Relaxed structures: amorphous Bi61Al32Ta7 oxide

A learned potential made each cell by melting and quenching, and DFT then relaxed it at 0 K.

A cell of the glass, with its volume free (Al12Bi23O60Ta3), relaxed in r2SCAN+rVV10:
98
Lattice="11.4389 0 0 0 11.4389 0 0 0 11.4389" pbc="T T T"
Al 8.107 8.486 0.084
O 4.657 9.635 0.136
O 7.568 10.156 0.08
O 7.486 4.993 0.209
O 4.008 6.714 0.553
O 5.773 0.904 0.681
O 8.571 1.598 0.925
O 6.665 7.688 0.903
O 9.657 8.536 0.916
O 1.772 9.791 0.898
Ta 3.83 1.654 0.997
O 1.988 2.092 1.431
O 10.951 0.752 1.453
Al 7.041 6.076 1.551
Bi 6.958 2.818 1.835
O 3.715 11.407 2.109
Bi 3.729 5.286 2.198
O 5.797 5.153 2.341
Bi 9.088 11.418 2.268
Al 0.647 1.571 2.508
O 4.711 2.504 2.457
Bi 5.699 10.77 2.55
O 0.74 6.931 2.645
O 8.336 6.239 2.689
Bi 10.202 7.84 2.877
O 7.052 0.971 3.103
O 11.301 9.787 3.128
Bi 2.132 10.011 3.072
O 0.008 2.815 3.568
O 1.428 0.481 3.659
O 8.374 3.583 3.72
O 3.616 6.434 3.982
Al 8.623 5.311 4.118
O 9.585 0.585 4.292
O 2.858 3.926 4.504
Bi 1.03 6.272 4.639
O 5.099 11.219 4.583
O 10.245 5.796 4.694
Bi 5.667 1.96 4.954
Bi 9.818 2.574 4.983
O 9.244 8.948 5.158
Al 3.807 5.2 5.257
Bi 11.006 10.267 5.28
Bi 1.817 2.341 5.448
O 5.389 4.543 5.593
O 7.883 5.871 5.647
O 0.336 8.126 5.6
O 2.633 10.228 5.792
O 3.761 1.573 5.951
Bi 9.599 7.284 6.515
Ta 4.105 11.062 6.462
O 7.691 3.22 6.55
Bi 7.335 10.107 6.56
O 6.131 0.778 6.734
O 3.062 5.883 6.669
Ta 6.714 4.864 6.903
O 1.263 3.941 7.049
O 5.268 9.56 6.959
O 9.395 1.229 7.39
O 7.83 8.225 7.47
O 5.841 6.476 7.599
O 1.224 1.096 7.719
O 10.463 9.972 7.725
Al 1.947 5.324 8.021
Bi 4.05 7.59 7.981
Bi 7.431 1.903 8.245
Bi 1.063 9.334 8.184
O 3.59 11.413 8.248
O 5.78 3.762 8.329
O 1.375 7.038 8.303
Bi 0.041 2.731 8.418
O 7.949 5.557 8.471
Al 9.586 11.289 8.487
O 7.858 10.825 8.565
Al 7.165 7.241 8.786
Al 2.314 0.777 9.213
O 3.353 5.658 9.238
O 0.809 4.837 9.453
O 5.648 7.731 9.72
O 1.665 2.322 9.866
O 8.708 3.023 9.906
O 2.91 8.634 9.945
O 1.434 10.802 9.919
O 10.119 0.566 10.03
O 0.035 8.542 9.964
Bi 5.109 4.756 10.119
O 8.302 7.478 10.134
Bi 9.113 5.153 10.291
Bi 6.004 10.997 10.414
Bi 1.537 7.053 10.482
O 3.442 0.446 10.817
Al 9.678 1.985 11.048
Al 2.931 10.128 11.005
O 4.072 3.192 11.247
Bi 1.37 3.805 11.327
O 10.819 3.262 11.424
Al 5.12 7.925 11.409
Bi 11.225 10.24 11.377

A cell of the glass, with its volume free (Al12Bi23O60Ta3), relaxed in r2SCAN+rVV10:
98
Lattice="11.4732 0 0 0 11.4732 0 0 0 11.4732" pbc="T T T"
Al 2.194 8.777 0.024
Al 0.622 5.937 0.418
O 1.028 1.671 0.477
O 8.763 2.311 0.687
Al 8.544 9.75 0.653
Bi 11.078 0.016 0.792
O 6.394 4.539 0.854
Al 2.609 1.211 1.08
Bi 8.292 5.915 1.057
O 10.578 6.214 1.257
Al 3.062 4.155 1.528
O 1.75 5.288 1.603
O 7.864 8.41 1.58
O 2.921 8.748 1.584
O 8.752 11.051 1.86
O 2.93 2.538 2.224
O 2.909 11.36 2.162
O 0.347 10.206 2.329
Al 6.022 4.055 2.51
O 4.374 4.76 2.55
Bi 8.492 1.593 2.65
O 5.874 2.28 2.635
O 5.744 7.159 2.92
O 10.69 1.255 2.956
Bi 3.64 6.767 3.129
Bi 10.599 7.635 3.096
Ta 2.22 9.814 3.072
O 7.562 4.44 3.249
Bi 6.804 8.824 3.49
O 1.293 8.029 3.572
Bi 4.241 1.682 3.838
Bi 0.217 3.844 3.899
O 10.214 5.673 3.89
O 3.719 9.319 4.18
Bi 10.827 11.04 4.335
O 8.289 7.621 4.457
O 1.437 10.797 4.643
O 1.264 5.424 4.894
O 4.452 3.358 5.029
Bi 8.515 5.181 5.037
O 9.917 3.396 5.153
O 3.822 6.387 5.239
O 1.494 2.631 5.319
O 10.877 8.187 5.419
O 6.037 8.644 5.845
O 8.203 1.033 5.898
Bi 1.325 7.323 5.878
O 5.355 0.086 5.996
O 11.095 0.705 6.213
Bi 2.906 4.174 6.251
Bi 4.221 9.613 6.307
Bi 5.57 6.514 6.428
Bi 8.986 8.559 6.439
Bi 1.779 0.924 6.727
Bi 9.701 2.155 6.906
Ta 6.687 0.743 7.115
O 9.151 6.557 7.052
O 6.54 2.635 7.233
O 4.162 7.606 7.605
O 2.791 2.529 7.829
O 4.614 4.884 7.818
O 1.172 6.089 7.768
O 7.711 10.752 7.827
Al 6.039 3.92 8.27
O 7.205 5.241 8.288
O 10.06 4.576 8.515
O 2.906 10.639 8.541
O 8.301 8.233 8.634
O 5.738 0.595 8.926
O 0.834 0.872 8.889
Al 11.443 5.609 8.922
O 0.182 9.38 8.939
Ta 8.609 6.262 9.01
Bi 3.268 6.452 9.157
Al 7.455 9.682 9.174
O 8.462 1.956 9.349
O 5.802 9.083 9.345
Al 1.265 10.666 9.313
O 10.444 6.934 9.562
Bi 2.081 2.567 9.937
O 5.889 3.312 9.901
Bi 4.341 10.77 10.055
O 5.123 6.1 10.319
Al 11.042 8.432 10.267
Bi 9.956 3.173 10.377
O 0.632 4.937 10.422
O 3.478 8.318 10.399
Bi 6.926 1.501 10.696
O 8.786 4.891 10.656
O 7.667 7.031 10.676
O 7.623 10.414 10.778
O 3.486 1.244 10.992
Al 5.257 4.487 11.026
O 1.548 10.378 11.064
O 0.913 7.613 11.241
Bi 5.725 7.945 11.181
O 3.596 4.051 11.343
O 10.105 9.318 11.45

A cell of the glass, with its volume free (Al13Bi25O62Ta2), relaxed in r2SCAN+rVV10:
102
Lattice="11.694 0 0 0 11.694 0 0 0 11.694" pbc="T T T"
O 3.733 2.865 0.396
Bi 1.986 1.212 0.608
O 11.388 1.533 0.568
Al 7.398 0.234 0.951
O 5.602 0.381 1.007
O 5.592 4.577 1.045
O 9.499 4.061 1.139
Al 5.968 6.301 1.144
Bi 10.457 11.403 1.208
O 11.673 7.026 1.322
O 4.406 7.141 1.427
O 6.785 8.626 1.523
O 0.867 11.03 1.588
Al 4.296 3.699 1.833
Bi 9.595 6.546 1.765
Bi 4.593 9.216 2.033
Bi 2.174 6.809 2.058
O 8.127 10.805 2.128
O 7.686 1.565 2.264
O 1.565 2.338 2.396
O 3.353 11.586 2.489
Al 4.863 0.764 2.577
O 7.059 6.226 2.552
O 2.445 8.93 2.631
O 3.15 4.705 2.654
Bi 8.212 3.566 2.807
Al 7.867 9.202 2.785
Al 1.948 10.604 2.878
O 4.824 2.485 2.992
O 9.361 8.346 2.958
O 10.293 0.229 3.274
Al 2.023 3.632 3.472
O 9.811 5.776 3.851
O 5.723 0.125 3.98
O 0.653 4.609 3.99
Bi 7.984 0.327 4.093
O 9.857 3.03 4.204
O 4.91 7.726 4.238
Bi 0.116 1.261 4.336
Bi 5.934 5.956 4.33
O 7.313 9.585 4.417
O 1.332 11.05 4.464
O 7.174 2.653 4.805
O 2.803 3.046 4.956
Ta 10.853 4.418 5.181
Bi 9.585 7.545 5.188
Bi 5.359 9.741 5.271
Bi 5.112 2.267 5.392
O 7.547 6.764 5.47
O 10.907 6.04 6.215
O 11.439 0.384 6.349
O 0.246 3.348 6.28
O 8.892 1.086 6.428
Al 8.06 2.594 6.363
Bi 2.633 4.483 6.505
O 4.802 4.264 6.555
Bi 1.081 10.422 6.645
O 9.123 3.961 6.744
O 5.825 11.207 6.888
O 6.119 8.599 7.047
O 10.646 9.832 7.063
Al 7.172 7.196 7.179
Al 9.835 11.522 7.206
O 6.534 2.561 7.294
O 8.874 7.528 7.556
O 2.037 0.191 7.937
O 6.828 5.666 7.919
O 8.281 10.602 7.915
O 2.628 3.067 8.073
Al 5.983 4.092 8.099
Al 6.541 10.014 8.122
Bi 4.285 0.575 8.219
Bi 0.736 6.714 8.234
Bi 0.525 2.06 8.315
Bi 8.951 4.918 8.683
O 2.872 6.251 8.739
Bi 9.542 9.071 8.839
O 10.372 0.361 8.853
O 0.593 4.708 8.915
O 5.102 10.445 9.223
O 7.405 3.663 9.397
O 1.727 8.765 9.412
O 7.231 8.764 9.382
O 4.812 3.897 9.459
Bi 8.604 1.37 9.561
O 10.029 3.015 9.774
O 11.121 7.129 9.893
Bi 2.586 4.282 9.958
Bi 3.577 8 10.029
O 4.78 0.986 10.298
O 1.354 2.405 10.394
Al 5.215 11.077 11.017
Bi 5.735 2.889 11.072
O 6.672 6.856 11.332
Bi 0.351 8.411 11.29
Ta 7.372 8.632 11.298
O 6.941 10.592 11.304
Bi 11.134 3.518 11.55
O 8.678 0.91 11.618
O 2.175 7.233 11.582
O 9.162 8.522 11.572
O 4.197 9.752 11.662

A cell of the glass, with its volume free (Al12Bi23O60Ta3), relaxed in r2SCAN+rVV10:
98
Lattice="11.4408 0 0 0 11.4408 0 0 0 11.4408" pbc="T T T"
Al 7.244 0.852 0.191
O 6.556 10.551 0.395
Al 1.195 6.326 0.502
Bi 2.363 9.635 0.508
O 10.34 11.021 0.496
O 2.584 7.408 0.589
Bi 0.662 1.064 0.785
O 6.04 4.391 1.009
O 1.683 4.68 0.965
Al 9.657 6.819 1.1
O 8.92 5.22 1.309
O 5.835 7.723 1.389
O 10.531 2.431 1.45
Bi 4.091 1.606 1.551
O 11.371 6.949 1.56
O 3.831 10.923 1.597
O 7.635 0.905 1.929
Bi 5.837 9.684 2.185
O 8.803 7.554 2.435
Bi 3.868 5.756 2.53
Bi 7.272 5.843 2.532
O 1.487 9.55 2.494
Bi 9.39 0.061 2.791
O 2.21 2.273 2.821
Bi 0.764 3.776 3.05
Bi 7.033 2.626 3.341
O 7.989 9.977 3.404
Bi 0.78 7.909 3.482
O 3.804 7.596 3.556
O 2.076 5.374 3.652
O 5.128 4.486 3.755
Al 8.903 8.536 3.88
O 8.317 4.659 4.107
O 10.556 9.086 4.149
O 8.487 1.389 4.381
O 5.471 1.593 4.38
Bi 3.84 2.978 4.875
Bi 1.439 10.978 5.106
O 11.32 0.949 5.234
O 8.211 7.647 5.216
Al 3.902 7.565 5.284
O 1.222 3.512 5.408
O 3.071 0.831 5.789
O 5.398 8.215 5.842
O 3.635 5.913 5.918
O 2.48 8.394 5.938
Al 8.732 1.982 5.985
Bi 8.643 5.01 6.146
Bi 5.443 10.763 6.076
Al 0.165 2.382 6.222
O 7.359 3.138 6.219
O 10.014 3.162 6.219
Bi 1.521 5.564 6.259
Al 7.006 8.004 6.427
O 4.575 3.189 6.929
O 7.213 9.665 7.118
Bi 9.405 10.152 7.238
O 1.355 10.715 7.23
O 8.504 0.849 7.275
Al 6.105 2.474 7.338
O 5.7 0.794 7.515
O 7.193 6.653 7.559
O 4.068 10.24 7.684
O 0.765 1.914 7.803
O 0.537 7.314 7.758
Bi 2.841 0.751 7.924
Bi 4.503 5.305 7.892
O 2.411 4.74 7.995
Bi 2.412 8.774 8.071
O 9.292 8.398 8.577
O 9.611 5.84 8.672
O 3.86 7.212 8.778
Al 8.236 1.529 8.939
O 6.91 2.778 8.879
O 10.208 11.151 8.929
Al 11.255 1.355 9.187
O 9.745 2.299 9.299
Ta 10.905 7.221 9.266
Ta 8 6.8 9.353
Bi 6.015 10.199 9.717
O 6.676 8.107 9.93
O 7.71 0.266 10.008
O 4.565 4.074 10.009
O 7.159 5.292 10.097
O 0.837 0.101 10.15
O 0.091 8.795 10.204
Bi 2.205 3.778 10.392
O 0.5 6.03 10.368
Al 10.882 10.402 10.381
O 0.398 2.525 10.559
Ta 6.244 3.59 10.782
O 4.235 9.221 10.801
Bi 4.752 7.175 10.907
O 9.309 7.193 10.863
Bi 9.843 3.629 11.184
O 5.664 1.746 11.35
O 7.963 2.601 11.313
O 2.812 1.925 11.382

A cell of the glass, with its volume free (Al13Bi24O63Ta3), relaxed in r2SCAN+rVV10:
103
Lattice="11.7835 0 0 0 11.7835 0 0 0 11.7835" pbc="T T T"
Bi 0.413 9.382 0.048
Bi 5.734 7.914 0.131
Bi 8.877 9.879 0.065
Bi 7.457 1.776 0.199
Ta 5.305 4.714 0.255
O 0.056 1.749 0.59
O 0.612 5.684 0.604
O 2.457 8.465 0.605
Bi 2.169 1.517 0.73
O 1.985 11.15 0.741
O 9.175 0.479 0.939
O 3.47 5.123 0.85
Al 3.057 9.908 1.43
Al 6.242 10.824 1.375
O 5.277 3.29 1.53
O 6.069 6.064 1.473
O 4.757 10 1.542
Bi 8.367 4.992 1.611
O 6.149 0.73 1.723
O 8.099 2.754 2.021
O 10.48 4.038 2.034
O 7.502 9.924 2.169
O 1.538 3.551 2.696
Bi 0.299 5.207 2.726
Bi 9.784 1.864 3.081
O 3.573 1.718 3.192
Bi 5.656 2.219 3.245
O 2.623 10.117 3.168
Al 8.418 10.152 3.622
Al 2.91 3.296 3.71
O 9.644 8.907 3.686
Bi 0.723 8.862 3.847
O 8.739 0.092 3.994
Bi 1.582 0.469 4.067
O 4.411 4.097 4.169
Bi 5.791 5.922 4.305
O 4.166 7.248 4.387
O 9.124 6.023 4.49
O 0.154 10.696 4.596
O 8.987 2.986 4.687
Bi 4.026 9.789 4.767
Al 9.725 7.625 4.878
O 11.478 7.441 5.109
O 7.29 10.014 5.062
Al 9.542 4.523 5.327
O 2.459 3.188 5.408
O 11.353 4.634 5.371
O 0.252 1.48 5.474
O 2.285 8.696 5.451
O 2.992 11.613 5.517
Bi 7.04 0.368 5.694
Al 3.146 7.139 5.844
O 6.702 7.258 5.86
O 1.975 5.927 6.044
Al 0.274 6.118 6.117
O 4.772 2.05 6.187
Al 4.067 3.734 6.155
Bi 10.483 0.021 6.284
O 5.149 5.188 6.267
Al 7.489 8.763 6.29
O 9.198 8.422 6.391
Bi 0.832 3.053 6.819
O 5.345 11.169 6.818
O 9.043 4.55 7.029
Ta 3.939 0.651 7.233
O 4.113 7.683 7.243
O 8.261 0.202 7.345
O 11.288 6.446 7.642
O 11.479 10.541 7.657
O 2.209 1.553 7.773
O 10.822 1.629 7.817
Bi 5.931 6.65 7.789
O 3.49 3.878 7.871
O 6.782 8.852 7.867
Al 9.919 5.532 8.194
O 3 10.816 8.265
Bi 10.277 8.702 8.498
Bi 9.126 2.589 8.575
O 4.605 1.388 8.84
Bi 3.243 8.857 9.04
O 8.956 6.698 9.081
Bi 6.66 10.576 9.131
Bi 0.971 11.607 9.12
O 10.473 4.185 9.184
Ta 3.323 2.858 9.447
O 8.687 9.903 9.629
O 1.186 9.507 9.908
O 5.107 9.212 10.015
O 1.923 4.033 10.273
O 2.403 1.386 10.43
O 4.658 3.504 10.579
O 9.654 2.086 10.694
O 5.089 6.248 10.701
Al 9.217 6.938 10.796
O 10.567 8.098 10.785
O 11.094 11.171 10.914
Bi 2.343 6.032 11.189
Bi 11.233 3.964 11.314
O 6.929 10.762 11.509
Al 10.521 0.855 11.643
O 7.902 7.807 11.595
O 7.222 4.15 11.702
O 9.619 5.499 11.694

A cell of the glass, with its volume free (Al13Bi25O62Ta2), relaxed in r2SCAN+rVV10:
102
Lattice="11.6259 0 0 0 11.6259 0 0 0 11.6259" pbc="T T T"
O 6.498 3.94 0.344
O 0.41 8.993 0.348
Bi 11.208 7.009 0.529
O 3.234 8.501 0.857
Bi 8.731 3.433 0.968
Bi 5.711 9.41 1.01
O 8.109 6.581 1.065
Bi 5.761 1.297 1.169
O 3.309 1.041 1.442
O 0.826 3.049 1.463
O 7.744 9.277 1.536
O 3.539 5.615 1.576
O 7.885 1.628 1.824
Bi 6.087 5.355 1.863
O 0.945 6.376 2.1
Al 8.494 7.851 2.238
O 10.24 8.182 2.335
Bi 11.284 10.16 2.333
O 10.042 2.378 2.565
O 5.486 11.193 2.56
Bi 2.905 7.524 2.764
O 1.667 9.681 2.842
Al 0.121 2.368 2.912
O 5.044 3.625 2.94
Bi 2.844 3.818 2.876
O 7.622 4.155 2.867
O 5.149 7.971 2.879
O 0.783 0.721 3.01
O 9.954 5.418 3.122
Bi 2.727 11.518 3.238
Ta 8.746 1.528 3.737
O 8.723 11.331 3.683
O 7.709 7.411 3.756
O 0.54 3.63 4.135
Bi 0.118 5.796 4.061
O 2.867 5.455 4.215
O 6.8 1.547 4.329
Al 6.046 7.59 4.354
Bi 8.452 5.195 4.616
O 11.162 10.033 4.594
Bi 6.296 11.025 4.598
O 10.561 1.208 4.86
O 3.683 2.34 4.992
Bi 5.617 3.28 4.957
O 8.827 2.986 5.185
O 5.749 6.098 5.21
Bi 9.171 9.377 5.28
Al 0.053 11.542 5.386
O 1.785 0.226 5.489
O 5.805 8.877 5.526
O 4.56 11.417 5.88
Al 3.258 0.981 6.071
O 10.254 5.14 6.102
Bi 10.639 2.89 6.355
Bi 2.422 4.932 6.385
O 8.62 10.872 6.606
O 9.996 8.003 6.709
O 2.37 6.983 6.795
Al 5.662 5.849 6.954
O 4.395 4.585 7.102
Bi 4.385 9.172 7.131
O 11.271 11.205 7.099
Bi 0.587 8.13 7.339
O 7.145 5.059 7.492
O 2.973 1.394 7.74
Bi 9.289 6.139 7.884
O 5.353 7.3 7.947
O 9.655 1.599 8.03
Al 9.568 11.413 8
O 1.698 4.225 8.523
O 11.489 6.507 8.556
O 5.593 10.014 8.584
O 10.312 4.102 8.711
Bi 0.886 11.421 8.919
Bi 3.405 2.864 9.111
O 1.277 9.312 9.088
Al 0.218 4.897 9.177
O 8.204 11.038 9.249
Bi 6.225 0.233 9.275
Al 9.662 2.606 9.479
O 10.58 10.913 9.508
Bi 6.609 4.276 9.702
Al 5.095 7.506 9.713
O 3.695 8.535 9.854
O 8.026 5.781 10.053
O 8.078 2.77 10.196
O 4.684 5.88 10.291
O 4.364 1.253 10.505
O 1.869 2.114 10.633
O 9.23 8.332 10.669
O 6.357 7.987 10.838
O 10.634 2.162 10.861
O 0.373 4.625 10.89
O 1.597 7.017 10.876
Al 7.921 7.222 11.049
Ta 2.194 8.945 10.953
O 2.212 10.908 11.044
Bi 9.111 10.407 11.068
Bi 2.814 5.33 11.189
Al 2.893 0.854 11.399
Al 0.457 2.939 11.414
O 6.496 11.331 11.378
